Relaxed point defects in Mg2SbBiK2 (P4mm)

Each is one defect in a periodic cell, named by the atoms that it adds and removes. Nearby atoms may have rearranged, and its site needn't be the most stable one. Unless it was free, the lattice is the bulk crystal's, which may come from another functional.

One Sb vacancy (Bi8K16Mg16Sb7, charge -3, atomic moments summing to 0.7 μB), relaxed in r2SCAN:
47
Lattice="0 9.7226 -8.3154 9.7226 0 -8.3154 -9.7226 0 -8.3154" pbc="T T T"
K -0.014 4.838 -19.595
K -4.885 9.709 -19.596
Bi -2.423 7.302 -18.353
Bi 2.416 7.305 -18.361
Mg -2.415 4.824 -16.691
Mg 2.39 4.834 -16.671
Mg -4.901 7.312 -16.69
Mg 4.886 7.331 -16.67
Mg -0.012 7.308 -16.611
Mg -2.418 9.713 -16.608
Mg -0.067 2.155 -16.42
Mg -7.561 9.657 -16.42
Sb 4.86 4.861 -15.058
Sb -4.864 4.862 -15.039
Sb -0.02 4.87 -15.017
Sb -4.856 9.707 -15.011
K -2.443 7.281 -13.782
K 2.433 7.285 -13.806
K -2.475 2.473 -13.731
K 2.453 2.457 -13.748
K -7.252 7.25 -13.729
K 7.262 7.267 -13.748
K -0.002 0 -11.391
K 4.866 4.855 -11.357
K 4.882 0.012 -11.281
K 0.011 4.882 -11.28
K -4.863 4.86 -11.247
K 0 9.722 -11.195
Bi 7.245 2.475 -10.164
Bi 2.475 7.245 -10.167
Bi -7.303 2.42 -10.064
Bi -2.423 7.302 -10.063
Bi -2.419 2.416 -10.044
Bi 2.419 2.42 -10.039
Mg -4.89 2.391 -8.354
Mg 4.896 2.412 -8.375
Mg -2.394 4.889 -8.355
Mg 2.41 4.899 -8.376
Mg 2.412 0.009 -8.295
Mg 0.008 2.416 -8.294
Mg 7.557 0.064 -8.105
Mg 0.064 7.568 -8.102
Sb 4.847 0.016 -6.7
Sb 0.014 4.856 -6.7
Sb -0.002 0.001 -6.647
K -2.44 2.439 -5.49
K 2.438 2.443 -5.466

One Sb vacancy (Bi8K16Mg16Sb7, charge -1, atomic moments summing to 0.7 μB), relaxed in r2SCAN:
47
Lattice="0 9.7226 -8.3154 9.7226 0 -8.3154 -9.7226 0 -8.3154" pbc="T T T"
K -0.007 4.825 -19.589
K -4.899 9.716 -19.589
Bi -2.423 7.301 -18.369
Bi 2.418 7.301 -18.374
Mg -2.405 4.836 -16.666
Mg 2.397 4.84 -16.669
Mg -4.888 7.32 -16.665
Mg 4.88 7.321 -16.673
Mg -0.003 7.297 -16.617
Mg -2.427 9.72 -16.616
Mg 0.006 2.264 -16.489
Mg 7.449 9.711 -16.503
Sb 4.86 4.862 -15.06
Sb -4.863 4.862 -15.04
Sb 0 4.869 -14.992
Sb 4.856 9.719 -14.994
K -2.481 2.478 -13.77
K -7.248 7.243 -13.769
K 7.23 7.232 -13.756
K -2.442 7.283 -13.781
K 2.432 7.291 -13.769
K 2.495 2.498 -13.749
K 0.001 0.002 -11.294
K 4.893 0.005 -11.276
K -4.867 4.857 -11.282
K 0.005 4.894 -11.275
K 4.861 4.863 -11.286
K -0.003 9.721 -11.273
Bi -7.31 2.414 -10.071
Bi -2.422 2.418 -10.06
Bi 2.421 2.422 -10.053
Bi 7.302 2.419 -10.068
Bi -2.422 7.302 -10.083
Bi 2.416 7.305 -10.065
Mg -4.884 2.399 -8.354
Mg 4.885 2.404 -8.351
Mg -2.405 4.881 -8.359
Mg 2.401 4.887 -8.351
Mg 2.426 0.002 -8.302
Mg 0 2.428 -8.302
Mg -7.458 0.009 -8.171
Mg -0.015 7.454 -8.184
Sb -4.854 0.003 -6.677
Sb 0 0.001 -6.671
Sb -0.008 4.858 -6.681
K -2.434 2.437 -5.454
K 2.437 2.44 -5.465

One Sb vacancy (Bi8K16Mg16Sb7, charge -2, atomic moments summing to 1 μB), relaxed in r2SCAN:
47
Lattice="0 9.7226 -8.3154 9.7226 0 -8.3154 -9.7226 0 -8.3154" pbc="T T T"
K -0.007 4.85 -19.593
K -4.873 9.718 -19.594
Bi -2.429 7.295 -18.337
Bi 2.423 7.296 -18.348
Mg -2.412 4.831 -16.659
Mg 2.412 4.835 -16.659
Mg -4.892 7.313 -16.659
Mg 4.885 7.308 -16.659
Mg -0.002 7.292 -16.609
Mg -2.433 9.722 -16.608
Mg 0.008 2.202 -16.522
Mg 7.516 9.712 -16.523
Sb 0 4.846 -15.011
Sb -4.865 4.862 -15.023
Sb 4.86 4.861 -15.012
Sb 4.873 9.719 -15.01
K -2.426 2.423 -13.758
K -7.304 7.302 -13.757
K -2.443 7.283 -13.79
K 2.43 7.29 -13.782
K 2.444 2.447 -13.733
K 7.272 7.277 -13.734
K -0.002 0 -11.302
K 4.871 0.004 -11.278
K -4.862 4.86 -11.295
K 0.003 4.871 -11.278
K 4.862 4.86 -11.292
K -0.001 9.722 -11.248
Bi -7.276 2.449 -10.108
Bi 7.279 2.441 -10.094
Bi -2.45 7.273 -10.108
Bi 2.443 7.277 -10.097
Bi -2.426 2.425 -10.032
Bi 2.426 2.427 -10.022
Mg 2.429 0 -8.294
Mg -4.889 2.415 -8.344
Mg -0.001 2.431 -8.293
Mg 4.889 2.409 -8.343
Mg -2.417 4.887 -8.344
Mg 2.407 4.89 -8.344
Mg -7.52 0.009 -8.211
Mg -0.012 7.52 -8.208
Sb -4.881 0.004 -6.696
Sb -0.002 0 -6.656
Sb -0.006 4.879 -6.696
K -2.437 2.434 -5.465
K 2.437 2.441 -5.475

One Sb vacancy (Bi8K16Mg16Sb7, charge -4, atomic moments summing to 0.3 μB), relaxed in r2SCAN:
47
Lattice="0 9.7226 -8.3154 9.7226 0 -8.3154 -9.7226 0 -8.3154" pbc="T T T"
K -0.015 4.822 -19.598
K -4.901 9.707 -19.597
Bi -2.421 7.305 -18.352
Bi 2.404 7.318 -18.383
Mg -2.393 4.823 -16.689
Mg 2.391 4.822 -16.719
Mg -4.903 7.333 -16.686
Mg 4.9 7.329 -16.718
Mg -0.003 7.322 -16.614
Mg -2.404 9.721 -16.609
Mg 0.014 2.115 -16.296
Mg 7.603 9.707 -16.298
Sb -4.863 4.861 -15.063
Sb 4.858 4.862 -15.084
Sb 0.005 4.907 -15.023
Sb 4.816 9.715 -15.02
K -2.437 7.286 -13.828
K 2.431 7.287 -13.805
K -2.483 2.483 -13.744
K 2.51 2.519 -13.714
K -7.243 7.239 -13.744
K 7.204 7.208 -13.714
K -0.001 -0.001 -11.499
K 4.899 0.013 -11.283
K -4.862 4.859 -11.313
K 0.012 4.898 -11.282
K 4.86 4.861 -11.3
K -0.001 9.721 -11.148
Bi -7.267 2.455 -10.167
Bi -2.457 7.265 -10.167
Bi -2.407 2.403 -10.065
Bi 7.275 2.445 -10.102
Bi 2.446 7.273 -10.104
Bi 2.417 2.417 -10.036
Mg -4.904 2.393 -8.401
Mg 4.898 2.39 -8.372
Mg -2.396 4.901 -8.402
Mg 2.387 4.9 -8.372
Mg 2.4 0.001 -8.297
Mg -0.001 2.4 -8.295
Mg -7.609 0.015 -7.977
Mg -0.017 7.609 -7.976
Sb -4.821 0.009 -6.702
Sb -0.011 4.817 -6.705
Sb -0.001 -0.001 -6.642
K -2.438 2.437 -5.489
K 2.433 2.437 -5.512

One Bi vacancy (Bi7K16Mg16Sb8, charge -3, atomic moments summing to 0.6 μB), relaxed in r2SCAN:
47
Lattice="0 9.7226 -8.3154 9.7226 0 -8.3154 -9.7226 0 -8.3154" pbc="T T T"
K -0.008 4.871 -19.559
K -4.848 9.705 -19.56
Bi -2.428 7.288 -18.313
Bi 2.444 7.312 -18.337
Mg 0.008 2.424 -16.666
Mg 2.437 4.854 -16.666
Mg -2.461 4.831 -16.598
Mg -4.887 7.257 -16.598
Mg 0.029 7.323 -16.598
Mg 4.848 7.33 -16.582
Sb 0.012 0.007 -15.007
Sb 4.853 4.848 -15.007
Sb -4.855 4.866 -14.951
Sb 0.009 4.852 -14.998
Sb -0.006 9.716 -14.952
Sb 4.916 9.668 -14.874
K -2.462 2.413 -13.771
K -7.306 7.256 -13.772
K -2.43 7.29 -13.764
K 2.447 7.325 -13.773
K 2.432 2.428 -13.707
K 7.291 7.291 -13.692
K 0.014 0.009 -11.282
K 4.853 0.009 -11.293
K 0.014 4.846 -11.293
K 4.851 4.844 -11.281
K -4.848 4.871 -11.254
K -0.008 9.706 -11.254
Bi -7.29 2.427 -10.072
Bi -2.408 2.439 -10.024
Bi 7.276 2.416 -10.024
Bi -2.428 7.289 -10.015
Bi 2.421 7.264 -10.022
Mg 2.484 0.296 -8.508
Mg 4.583 2.377 -8.5
Mg 0.283 2.481 -8.501
Mg 2.378 4.563 -8.505
Mg -7.295 0.001 -8.351
Mg -4.864 2.432 -8.353
Mg -2.398 0.024 -8.283
Mg 7.255 0.012 -8.267
Mg -2.391 4.844 -8.268
Mg 0.016 7.25 -8.267
Sb -4.869 0.007 -6.681
Sb -0.056 4.916 -6.554
K -2.397 2.444 -5.456
K 2.431 2.428 -5.492

One Bi vacancy (Bi7K16Mg16Sb8, charge -1, atomic moments summing to 0.6 μB), relaxed in r2SCAN:
47
Lattice="0 9.7226 -8.3154 9.7226 0 -8.3154 -9.7226 0 -8.3154" pbc="T T T"
K -0.009 4.861 -19.572
K -4.856 9.706 -19.573
K -0.018 9.703 -19.583
K 4.884 9.691 -19.588
Bi 2.439 7.296 -18.363
Bi -2.429 7.289 -18.317
Mg -0.009 2.417 -16.664
Mg 2.443 4.856 -16.662
Mg -7.303 9.709 -16.664
Mg -2.452 4.838 -16.599
Mg -4.881 7.265 -16.598
Mg 0.036 7.316 -16.612
Mg 4.839 7.31 -16.594
Sb 0.01 0.007 -14.981
Sb 0.02 4.843 -14.994
Sb 4.846 4.842 -14.963
Sb -4.837 4.885 -14.918
K -2.455 2.427 -13.769
K 2.417 2.414 -13.812
K -7.293 7.264 -13.767
K -2.408 7.312 -13.776
K 2.428 7.33 -13.784
K 7.292 7.29 -13.712
K -4.847 4.868 -11.26
K -0.03 4.878 -11.272
K -0.016 9.702 -11.276
K 4.855 4.849 -11.245
Bi -7.297 2.42 -10.059
Bi -2.423 2.435 -10.047
Bi 7.257 2.429 -10.039
Bi -2.435 7.284 -10.006
Bi 2.435 7.251 -10.038
Mg 2.448 0.198 -8.467
Mg 0.202 2.447 -8.464
Mg 4.678 2.444 -8.393
Mg 2.45 4.675 -8.392
Mg -2.405 0.029 -8.297
Mg 7.266 0.015 -8.285
Mg -4.862 2.438 -8.347
Mg -2.41 4.834 -8.279
Mg 0.018 7.261 -8.285
Sb -4.879 0.013 -6.678
Sb 0.022 0.017 -6.668
Sb 4.856 0.007 -6.648
Sb 0.009 4.853 -6.647
K -2.391 2.424 -5.469
K 2.436 2.433 -5.435

One interstitial Sb atom (Bi8K16Mg16Sb9, charge +1), relaxed in r2SCAN:
49
Lattice="0 9.7226 -8.3154 9.7226 0 -8.3154 -9.7226 0 -8.3154" pbc="T T T"
Sb 2.446 9.073 -22.101
K -4.846 9.699 -19.628
K -0.179 4.815 -19.548
Bi -2.449 7.26 -18.389
Bi 2.419 7.305 -18.306
Mg -7.297 9.719 -16.846
Mg -2.31 9.67 -16.787
Mg 7.158 9.678 -16.777
Mg 0.019 2.523 -16.681
Mg -2.442 4.853 -16.634
Mg 2.417 4.898 -16.634
Mg -4.927 7.266 -16.625
Mg -0.017 7.28 -16.642
Mg 4.862 7.284 -16.642
Sb -0.014 0.071 -15.121
Sb -4.819 4.825 -15.017
Sb -0.028 4.885 -14.996
Sb 4.865 4.889 -15.011
Sb -0.043 9.712 -15.008
Sb 4.888 9.71 -14.999
K -2.437 2.439 -13.77
K -2.459 7.296 -13.768
K 2.42 7.302 -13.781
K 7.3 7.287 -13.772
K 2.424 2.732 -13.681
K -7.321 5.905 -13.11
K 0.068 0.016 -11.342
K 4.789 0.011 -11.329
K -0.01 4.859 -11.278
K 4.859 4.857 -11.287
K -0.03 9.702 -11.313
K -4.704 4.84 -11.239
Bi -2.447 2.399 -10.055
Bi 7.287 2.396 -10.05
Bi -7.303 2.5 -10.133
Bi -2.412 7.264 -10.066
Bi 2.425 7.262 -10.1
Bi 2.426 2.447 -10.017
Mg -4.901 2.538 -8.379
Mg 2.424 0.001 -8.335
Mg -0.007 2.417 -8.335
Mg 4.852 2.422 -8.328
Mg -2.442 4.852 -8.325
Mg 2.422 4.859 -8.312
Mg 0.054 7.266 -8.304
Sb -4.847 0.096 -6.827
Sb -0.069 4.811 -6.712
K 2.425 2.28 -5.493
K -2.441 2.437 -5.457

One interstitial Sb atom (Bi8K16Mg16Sb9, charge +3), loosely relaxed in r2SCAN:
49
Lattice="0 9.7226 -8.3154 9.7226 0 -8.3154 -9.7226 0 -8.3154" pbc="T T T"
K 0.029 4.852 -19.6
K 4.935 9.719 -19.642
Bi -2.405 7.267 -18.338
Bi 2.511 7.34 -18.255
Mg 0 2.444 -16.64
Mg -2.431 4.848 -16.638
Mg -0.026 7.082 -16.587
Mg -4.876 7.3 -16.616
Mg -7.255 9.721 -16.646
Mg 2.415 4.782 -16.508
Mg 5.009 7.304 -16.501
Mg 2.874 9.706 -16.342
Sb 0.079 0.006 -15.1
Sb 4.845 4.842 -14.961
Sb -4.873 4.889 -15.014
Sb 0.003 4.828 -14.926
K -2.451 2.756 -13.753
K -2.448 7.292 -13.754
K 2.379 2.323 -13.664
K 7.282 6.989 -13.745
K 2.492 7.198 -13.68
K -7.34 7.406 -13.671
K -1.627 0.019 -12.276
K -4.855 4.893 -11.309
K 0.017 4.872 -11.278
K -5.032 0.012 -11.194
K 4.877 4.851 -11.238
Bi 2.447 7.239 -10.054
Bi 7.285 2.44 -10.048
Bi -7.29 2.483 -10.05
Bi -2.429 2.477 -10.01
Bi -2.429 7.297 -10.049
Bi 2.508 2.376 -9.938
Sb 0.552 0.025 -9.816
Mg -2.533 0.004 -8.371
Mg 7.374 0.005 -8.315
Mg -4.889 2.438 -8.277
Mg -0.044 2.648 -8.253
Mg -2.443 4.889 -8.307
Mg 0.009 7.295 -8.332
Mg 5.013 2.411 -8.191
Mg 2.41 4.947 -8.206
Sb 0.114 0.008 -6.892
Sb -4.845 0.003 -6.676
Sb 0.002 4.909 -6.613
Sb 5.118 0.001 -6.443
K -2.463 2.445 -5.421
K 2.496 2.524 -5.376
K 0.026 0.005 -2.905

One interstitial Sb atom (Bi8K16Mg16Sb9, charge -1), relaxed in r2SCAN:
49
Lattice="0 9.7226 -8.3154 9.7226 0 -8.3154 -9.7226 0 -8.3154" pbc="T T T"
Sb -0.089 9.638 -23.066
K 0.104 4.733 -19.514
K -4.891 9.713 -19.526
K -0.025 9.696 -19.495
K 4.87 9.695 -19.51
Bi -2.43 7.269 -18.366
Bi 2.429 7.175 -18.267
Mg 2.423 9.603 -16.696
Mg -2.428 4.889 -16.584
Mg -4.827 7.291 -16.585
Mg -0.049 7.252 -16.584
Mg 4.9 7.266 -16.577
Mg -2.467 9.669 -16.588
Mg 7.31 9.685 -16.569
Mg -0.205 2.422 -16.254
Mg 2.425 4.969 -16.282
Mg -7.301 9.543 -16.265
Sb -4.866 4.858 -15.069
Sb -0.034 9.693 -15.061
Sb 4.865 9.691 -15.05
Sb -0.106 4.938 -14.767
Sb 4.931 4.933 -14.778
Sb -4.785 9.618 -14.78
K 2.418 2.419 -13.665
K -2.748 2.413 -13.56
K -7.311 7.009 -13.584
K -2.402 7.322 -13.643
K 7.292 7.271 -13.649
K 2.417 7.494 -13.618
Bi -7.005 2.578 -11.781
K -4.747 4.989 -11.288
K -0.027 4.869 -11.193
K 4.861 4.858 -11.192
Bi -2.554 2.427 -9.952
Bi 2.415 2.416 -10.037
Bi 7.367 2.417 -9.973
Bi -2.399 7.321 -10.013
Bi 2.418 7.371 -9.967
Sb -7.372 2.386 -9.009
Mg -0.126 2.425 -8.384
Mg 4.94 2.411 -8.376
Mg 2.411 4.944 -8.376
Mg -2.459 4.896 -8.263
Mg -0.036 7.314 -8.253
Mg -4.775 2.426 -7.984
Sb -0.034 4.868 -6.731
K 2.369 2.389 -6.328
K -2.257 2.422 -5.318
K 0.201 0.201 -2.921

One interstitial Sb atom (Bi8K16Mg16Sb9, charge +2, atomic moments summing to 0.5 μB), loosely relaxed in r2SCAN:
49
Lattice="0 9.7226 -8.3154 9.7226 0 -8.3154 -9.7226 0 -8.3154" pbc="T T T"
K 0.001 4.866 -19.569
Sb 1.228 9.707 -19.005
Bi 2.592 7.233 -18.257
Bi -2.433 7.278 -18.337
Mg -0.014 2.465 -16.622
Mg -2.433 4.891 -16.649
Mg -4.858 7.31 -16.605
Mg -0.013 7.382 -16.624
Mg 4.994 7.326 -16.489
Mg 2.399 4.725 -16.432
Sb 0.034 0.007 -15.077
Sb -4.886 4.878 -14.994
Sb -0.02 4.915 -14.975
Sb 4.835 4.852 -14.95
K -2.433 2.739 -13.788
K 7.289 7.002 -13.773
K 2.42 7.24 -13.658
K -2.422 7.329 -13.729
K 2.368 2.295 -13.637
K -7.352 7.433 -13.644
K -1.69 0.018 -12.214
K 4.965 0.002 -11.3
K -4.813 4.842 -11.297
K 0.002 4.862 -11.252
K 4.901 4.888 -11.259
K -5.052 0.013 -11.174
Bi 7.289 2.441 -10.018
Bi -7.299 2.49 -10.016
Bi -2.439 2.462 -10.012
Bi 2.431 7.241 -10.02
Bi -2.437 7.283 -10.02
Bi 2.576 2.472 -9.927
Mg -7.268 0.004 -8.288
Mg -2.395 0.007 -8.33
Mg 7.331 0.001 -8.302
Mg -4.864 2.43 -8.274
Mg -0.02 2.364 -8.291
Mg -2.441 4.843 -8.317
Mg -0.015 7.276 -8.308
Mg 4.999 2.393 -8.186
Mg 2.388 5.008 -8.13
Mg 2.525 0.004 -7.979
Sb -4.839 0.006 -6.675
Sb -0.019 4.831 -6.652
Sb 0.023 0.007 -6.582
Sb 4.984 0.004 -6.501
K -2.426 2.407 -5.399
K 2.421 2.496 -5.348
K 0.002 0.001 -2.906

One interstitial Bi atom (Bi9K16Mg16Sb8, charge +1), relaxed in r2SCAN:
49
Lattice="0 9.7226 -8.3154 9.7226 0 -8.3154 -9.7226 0 -8.3154" pbc="T T T"
Bi 2.398 8.967 -21.978
K -0.264 4.871 -19.568
Bi -2.504 7.311 -18.406
Bi 2.375 7.373 -18.379
Mg -2.381 9.711 -16.769
Mg 7.154 9.716 -16.769
Mg -0.009 2.565 -16.701
Mg -2.475 4.898 -16.658
Mg 2.378 4.943 -16.689
Mg -0.062 7.33 -16.681
Mg 4.827 7.333 -16.685
Mg -4.972 7.314 -16.628
Sb -0.06 0.116 -15.122
Sb -4.846 4.864 -15.04
Sb -0.049 4.936 -15.033
Sb 4.807 4.94 -15.046
K -2.481 2.483 -13.791
K -2.492 7.341 -13.79
K 2.382 7.345 -13.798
K 7.252 7.335 -13.789
K 2.384 2.716 -13.716
K -7.351 5.726 -13.051
K -4.895 0.019 -11.33
K -0.044 0.097 -11.316
K 4.814 0.091 -11.311
K -4.7 4.882 -11.254
K -0.043 4.902 -11.297
K 4.814 4.905 -11.305
Bi -7.344 2.543 -10.17
Bi -2.496 2.438 -10.061
Bi 7.259 2.436 -10.065
Bi -2.435 7.309 -10.081
Bi 2.383 7.317 -10.105
Bi 2.385 2.5 -10.039
Mg -7.34 0.047 -8.516
Mg 2.385 0.049 -8.373
Mg -0.049 2.462 -8.35
Mg -4.954 2.575 -8.396
Mg 4.818 2.464 -8.35
Mg -2.484 4.895 -8.343
Mg 2.383 4.911 -8.325
Mg 0.021 7.312 -8.304
Sb -4.886 0.139 -6.823
Sb -0.07 0.024 -6.721
Sb 4.838 0.021 -6.721
Sb -0.115 4.853 -6.727
K 2.391 2.27 -5.53
K -2.485 2.477 -5.483
K -0.06 0.022 -3.023

One interstitial Bi atom (Bi9K16Mg16Sb8, charge +3), relaxed in r2SCAN:
49
Lattice="0 9.7226 -8.3154 9.7226 0 -8.3154 -9.7226 0 -8.3154" pbc="T T T"
K 0.051 4.851 -19.594
K 4.937 9.72 -19.625
Bi -2.376 7.288 -18.342
Bi 2.528 7.317 -18.261
Mg 0.012 2.439 -16.625
Mg -2.406 4.855 -16.637
Mg 0.018 7.082 -16.568
Mg -4.878 7.314 -16.61
Mg 2.436 4.788 -16.524
Mg 5.005 7.295 -16.512
Mg 2.836 9.708 -16.388
Sb 0.078 0.006 -15.06
Sb 4.865 4.828 -14.967
Sb -4.857 4.902 -15.027
Sb 0.024 4.83 -14.923
K -2.445 2.798 -13.759
K 7.285 6.944 -13.743
K 2.507 7.202 -13.689
K -2.435 7.297 -13.744
K -7.337 7.4 -13.656
K 2.385 2.332 -13.648
K -1.849 0.019 -12.383
K -4.85 4.893 -11.306
K 0.04 4.874 -11.27
K -5.071 0.011 -11.191
K 4.88 4.849 -11.224
Bi 7.302 2.441 -10.035
Bi -7.287 2.47 -10.042
Bi -2.4 2.458 -10.013
Bi -2.413 7.295 -10.038
Bi 2.447 7.252 -10.045
Bi 0.433 0.021 -9.939
Bi 2.52 2.398 -9.948
Mg -7.265 0 -8.315
Mg -2.556 0.005 -8.333
Mg 7.375 0.004 -8.295
Mg -4.888 2.426 -8.272
Mg -2.419 4.882 -8.305
Mg 0.017 7.298 -8.315
Mg 5.008 2.416 -8.203
Mg 0.001 2.651 -8.23
Mg 2.423 4.945 -8.22
Sb 0.097 0.007 -6.891
Sb -4.852 0.003 -6.656
Sb 0.021 4.909 -6.603
Sb 5.085 0 -6.463
K -2.451 2.44 -5.41
K 2.509 2.519 -5.387
K 0.025 0.004 -2.914

One interstitial Bi atom (Bi9K16Mg16Sb8, charge -1), loosely relaxed in r2SCAN:
49
Lattice="0 9.7226 -8.3154 9.7226 0 -8.3154 -9.7226 0 -8.3154" pbc="T T T"
Sb -0.404 8.77 -22.956
K 0.012 5.041 -19.748
K 4.936 9.627 -19.553
Bi -2.445 7.344 -18.39
Bi 2.472 7.334 -18.439
Mg 0.027 2.763 -16.847
Mg -2.411 4.935 -16.661
Mg 2.425 4.882 -16.71
Mg 4.882 7.288 -16.72
Mg 0.027 7.424 -16.733
Mg -4.844 7.355 -16.627
Mg 7.334 9.544 -16.533
Sb 4.872 4.865 -15.123
Sb 0.01 5.136 -15.135
Sb -4.837 4.887 -15.023
Sb 4.811 9.683 -15.018
Bi 0.69 1.669 -14.393
K -2.536 2.407 -13.809
K -7.221 7.28 -13.781
K -2.379 7.339 -13.814
K 2.41 7.305 -13.788
K 6.862 7.057 -13.548
K 3.54 2.509 -13.212
K 0.07 4.671 -11.508
K -4.837 4.867 -11.36
K -4.885 0.044 -11.3
K 0.04 0.053 -11.344
K 4.863 4.947 -11.077
Bi -7.278 2.477 -10.21
Bi -2.408 7.234 -10.175
Bi -2.432 2.417 -10.114
Bi 2.468 2.444 -9.979
Bi 7.294 2.376 -10.028
Bi 2.441 7.388 -10.008
Mg 0.002 7.087 -8.451
Mg -2.391 0.028 -8.357
Mg -4.874 2.427 -8.406
Mg 0.001 2.407 -8.358
Mg -2.397 4.836 -8.406
Mg 2.437 -0.001 -8.334
Mg 4.873 2.41 -8.289
Mg 2.427 4.875 -8.314
Mg -7.373 0.244 -8.095
Sb -4.755 0.014 -6.711
Sb 0.019 0.034 -6.709
Sb -0.014 4.741 -6.744
K -2.32 2.426 -5.484
K 2.426 2.426 -5.526
K 0.022 0.002 -2.986

One interstitial Bi atom (Bi9K16Mg16Sb8, charge -3), loosely relaxed in r2SCAN:
49
Lattice="0 9.7226 -8.3154 9.7226 0 -8.3154 -9.7226 0 -8.3154" pbc="T T T"
Sb -0.082 9.623 -23.061
K 0.084 4.714 -19.517
K -0.023 9.696 -19.479
K 4.876 9.705 -19.52
Bi 2.438 7.191 -18.335
Bi -2.443 7.253 -18.325
Mg 2.427 9.567 -16.689
Mg -2.43 4.808 -16.556
Mg -0.002 7.239 -16.574
Mg -4.888 7.285 -16.567
Mg 4.879 7.268 -16.569
Mg -2.482 9.703 -16.583
Mg 2.439 5.004 -16.298
Mg -0.425 2.422 -16.177
Mg -7.301 9.358 -16.213
Sb -4.882 4.847 -15.074
Sb -0.034 9.693 -15.085
Sb 4.854 9.671 -15.032
Sb 4.934 4.926 -14.822
Sb -0.074 4.956 -14.755
Sb -4.781 9.641 -14.773
K 2.418 2.419 -13.655
K -2.358 7.367 -13.658
K 2.412 7.449 -13.657
K 7.277 7.259 -13.639
K -2.821 2.41 -13.512
K -7.307 6.949 -13.549
Bi -6.861 2.769 -11.738
K -4.612 5.133 -11.352
K -4.945 0.003 -11.209
K 4.854 4.841 -11.192
K -0.019 4.867 -11.201
Bi 7.319 2.409 -10.129
Bi 2.414 7.322 -10.095
Bi -2.538 2.433 -9.999
Bi 2.421 2.412 -10.004
Bi -2.354 7.364 -9.963
Bi -7.483 2.296 -8.965
Mg -0.146 2.424 -8.378
Mg 2.402 4.983 -8.358
Mg 5.011 2.4 -8.349
Mg -2.451 4.878 -8.254
Mg 7.318 0.04 -8.207
Mg 0.035 7.315 -8.208
Mg -4.761 2.439 -8.009
Sb -0.042 4.851 -6.714
K 2.354 2.359 -6.305
K -2.295 2.411 -5.377
K 0.285 0.285 -2.958

One interstitial Bi atom (Bi9K16Mg16Sb8, charge +2, atomic moments summing to 0.6 μB), loosely relaxed in r2SCAN:
49
Lattice="0 9.7226 -8.3154 9.7226 0 -8.3154 -9.7226 0 -8.3154" pbc="T T T"
K 0.042 4.869 -19.573
Bi 0.791 9.694 -18.828
Bi -2.37 7.3 -18.35
Bi 2.572 7.266 -18.269
Mg -2.396 4.895 -16.653
Mg 0.002 2.461 -16.621
Mg -4.846 7.327 -16.611
Mg 2.414 4.774 -16.487
Mg 0.026 7.323 -16.549
Mg 4.99 7.327 -16.497
Sb 0.048 0.006 -15.061
Sb 4.851 4.84 -14.965
Sb -4.867 4.894 -15.03
Sb 0.01 4.899 -14.955
K -2.426 2.803 -13.796
K 7.308 6.936 -13.773
K -2.419 7.332 -13.715
K -7.348 7.414 -13.659
K 2.373 2.316 -13.648
K 2.466 7.229 -13.648
K -1.954 0.02 -12.401
K 4.928 0.001 -11.294
K -4.819 4.858 -11.299
K 0.031 4.86 -11.252
K -5.076 0.017 -11.152
K 4.897 4.873 -11.226
Bi -2.393 2.443 -10.027
Bi 2.547 2.429 -9.954
Bi 7.3 2.444 -10.018
Bi -7.29 2.478 -10.014
Bi 2.446 7.248 -10.019
Bi -2.425 7.286 -10.019
Mg -7.261 0.004 -8.288
Mg -2.368 0.01 -8.318
Mg 7.344 0.003 -8.296
Mg -4.853 2.425 -8.28
Mg -2.417 4.839 -8.324
Mg 0.003 7.278 -8.309
Mg 0.014 2.41 -8.24
Mg 4.988 2.394 -8.204
Mg 2.401 4.953 -8.192
Mg 2.569 0.002 -7.996
Sb -4.824 0.009 -6.676
Sb 0.047 0.008 -6.57
Sb 0.008 4.839 -6.647
Sb 5 0.008 -6.495
K -2.424 2.41 -5.387
K 2.457 2.505 -5.348
K 0.016 0.002 -2.9

One interstitial Bi atom (Bi9K16Mg16Sb8, charge -2, atomic moments summing to 0.3 μB), loosely relaxed in r2SCAN:
49
Lattice="0 9.7226 -8.3154 9.7226 0 -8.3154 -9.7226 0 -8.3154" pbc="T T T"
Sb -0.075 9.628 -23.049
K 0.086 4.717 -19.511
K -0.027 9.692 -19.486
K 4.878 9.704 -19.515
Bi 2.432 7.176 -18.296
Bi -2.441 7.256 -18.346
Mg 2.425 9.583 -16.699
Mg -2.434 4.838 -16.571
Mg -0.029 7.244 -16.583
Mg -4.858 7.278 -16.579
Mg 4.897 7.272 -16.577
Mg -2.475 9.681 -16.591
Mg 2.435 4.976 -16.297
Mg -0.379 2.424 -16.186
Mg -7.297 9.397 -16.216
Sb -4.88 4.846 -15.071
Sb -0.036 9.69 -15.076
Sb 4.855 9.677 -15.042
Sb 4.935 4.93 -14.807
Sb -0.085 4.958 -14.761
Sb -4.775 9.624 -14.776
K 2.414 2.416 -13.667
K 7.285 7.268 -13.643
K -2.363 7.358 -13.648
K 2.415 7.456 -13.646
K -2.816 2.406 -13.514
K -7.314 6.939 -13.539
Bi -6.871 2.768 -11.759
K -4.617 5.123 -11.337
K -4.947 0.016 -11.201
K 4.859 4.844 -11.193
K -0.021 4.869 -11.198
Bi 7.328 2.411 -10.087
Bi -2.552 2.432 -9.967
Bi 2.416 2.408 -10.02
Bi 2.417 7.331 -10.046
Bi -2.357 7.363 -9.979
Bi -7.47 2.301 -8.987
Mg -0.136 2.423 -8.385
Mg 4.975 2.402 -8.366
Mg 2.405 4.953 -8.37
Mg -2.45 4.895 -8.262
Mg 7.322 0.021 -8.219
Mg 0.013 7.32 -8.219
Mg -4.779 2.434 -8.002
Sb -0.039 4.854 -6.724
K 2.347 2.352 -6.314
K -2.284 2.415 -5.352
K 0.286 0.289 -2.958
